Relaxed point defects in HfMgSi2Te6 (R3)

Each is one defect in a periodic cell, named by the atoms that it adds and removes. Nearby atoms may have rearranged, and its site needn't be the most stable one. Unless it was free, the lattice is the bulk crystal's, which may come from another functional.

One Mg vacancy (Hf7Mg6Si14Te42), relaxed in r2SCAN:
69
Lattice="3.5379 10.2131 -7.4134 -7.0758 8.1705 7.4134 7.0758 20.4261 7.4134" pbc="T T T"
Te 2.42 12.335 -5.57
Te 1.33 10.219 -1.892
Te 4.62 20.521 -1.877
Te 1.139 6.042 -1.844
Te 1.178 14.399 -1.842
Te 1.138 18.269 -1.82
Te 4.942 16.406 -1.743
Si 0.036 12.257 -1.197
Si 7.057 24.528 -1.195
Si 3.56 18.421 -1.102
Hf 0.031 4.072 -0.001
Mg 0.066 8.189 -0.046
Mg 3.539 14.321 0.039
Hf -0.015 16.326 0
Mg 0.037 20.432 -0.013
Hf 3.605 22.423 0.001
Si -0.07 12.208 1.091
Si -3.525 18.366 1.148
Si 7.054 24.449 1.097
Si 3.496 18.374 1.194
Te -1.362 10.121 1.687
Te 2.334 12.141 1.84
Te -1.213 14.333 1.789
Te -1.117 18.298 1.844
Te -1.269 22.473 1.838
Te 5.973 26.618 1.816
Te 9.344 28.574 1.843
Te -1.037 6.079 1.91
Te 2.417 8.266 1.85
Te 2.215 16.304 1.857
Te 2.372 20.521 1.871
Te 5.777 22.465 1.856
Te 2.426 24.417 1.85
Te 5.842 18.232 2.046
Te 1.289 30.745 5.37
Te 4.732 32.651 5.385
Te 1.1 14.232 5.545
Te 4.828 24.427 5.505
Te 4.755 28.626 5.451
Te -5.93 10.293 5.571
Te -2.241 12.249 5.564
Te -2.397 16.43 5.577
Te 4.646 16.466 5.558
Te 1.266 18.463 5.591
Te -2.394 20.408 5.624
Te 4.657 20.362 5.581
Te 1.155 22.675 5.72
Si -3.519 14.283 6.269
Si 7.068 20.423 6.272
Si 0.011 20.51 6.34
Si 3.709 26.501 6.276
Te 1.122 26.913 6.315
Hf 3.518 30.713 7.084
Mg 0.009 16.319 7.413
Hf -3.528 18.391 7.419
Hf 3.53 18.387 7.429
Mg 3.499 34.699 7.364
Mg 3.551 22.426 7.454
Hf -0.075 24.507 7.735
Te 2.029 28.483 8.516
Si -3.512 14.312 8.556
Si 0.009 20.414 8.628
Si 3.676 26.451 8.558
Te 2.418 32.456 9.149
Te -1.272 18.351 9.269
Te 2.426 20.332 9.31
Te -1.171 22.493 9.427
Te 2.354 24.475 9.363
Te 1.261 26.551 12.962
